Relaxed structures: CoGa2

Films of CoGa2 were cut with (001) or (010) faces. Each has the bulk's composition, and bare surfaces. The in-plane lattice was held at the bulk's, and all atoms relaxed.

The (010) surface of CoGa2 (Cmcm), 12.6 Å film, relaxed in r2SCAN:
36
Lattice="10.3562 0 0 0 3.7185 0 0 0 24.4409" pbc="T T F"
Ga 2.589 0 6.59
Ga 6.38 1.859 6.832
Ga 9.155 1.859 6.832
Co 7.767 0 7.712
Co 1.372 1.859 7.714
Co 3.807 1.859 7.714
Ga 5.311 0 8.089
Ga 10.223 0 8.089
Ga 2.589 0 9.064
Ga 7.767 1.859 9.218
Ga 0.221 1.859 9.926
Ga 4.957 1.859 9.926
Co 6.497 0 10.352
Co 9.037 0 10.352
Co 2.589 1.859 10.495
Ga 1.088 0 11.536
Ga 4.09 0 11.536
Ga 7.767 1.859 11.631
Ga 2.589 1.859 12.809
Ga 6.267 0 12.905
Ga 9.268 0 12.905
Co 7.767 1.859 13.946
Co 1.319 0 14.089
Co 3.859 0 14.089
Ga 5.4 1.859 14.515
Ga 10.135 1.859 14.515
Ga 2.589 1.859 15.223
Ga 7.767 0 15.377
Ga 0.133 0 16.352
Ga 5.045 0 16.352
Co 2.589 0 16.729
Co 6.55 1.859 16.727
Co 8.985 1.859 16.727
Ga 1.201 1.859 17.609
Ga 3.977 1.859 17.609
Ga 7.767 0 17.851

The (010) surface of CoGa2 (Cmcm), 12.6 Å film, relaxed in PBEsol:
36
Lattice="10.3329 0 0 0 3.7053 0 0 0 24.4409" pbc="T T F"
Ga 2.583 0 6.59
Ga 6.35 1.853 6.815
Ga 9.15 1.853 6.815
Co 7.75 0 7.693
Co 1.367 1.853 7.731
Co 3.799 1.853 7.731
Ga 5.304 0 8.112
Ga 10.195 0 8.112
Ga 2.583 0 9.065
Ga 7.75 1.853 9.201
Ga 0.216 1.853 9.942
Ga 4.951 1.853 9.942
Co 6.486 0 10.354
Co 9.013 0 10.354
Co 2.583 1.853 10.502
Ga 1.092 0 11.543
Ga 4.074 0 11.543
Ga 7.75 1.853 11.619
Ga 2.583 1.853 12.822
Ga 6.259 0 12.898
Ga 9.241 0 12.898
Co 7.75 1.853 13.939
Co 1.32 0 14.086
Co 3.847 0 14.086
Ga 5.382 1.853 14.499
Ga 10.117 1.853 14.499
Ga 2.583 1.853 15.24
Ga 7.75 0 15.376
Ga 0.138 0 16.329
Ga 5.029 0 16.329
Co 2.583 0 16.748
Co 6.534 1.853 16.71
Co 8.966 1.853 16.71
Ga 1.183 1.853 17.626
Ga 3.983 1.853 17.626
Ga 7.75 0 17.85
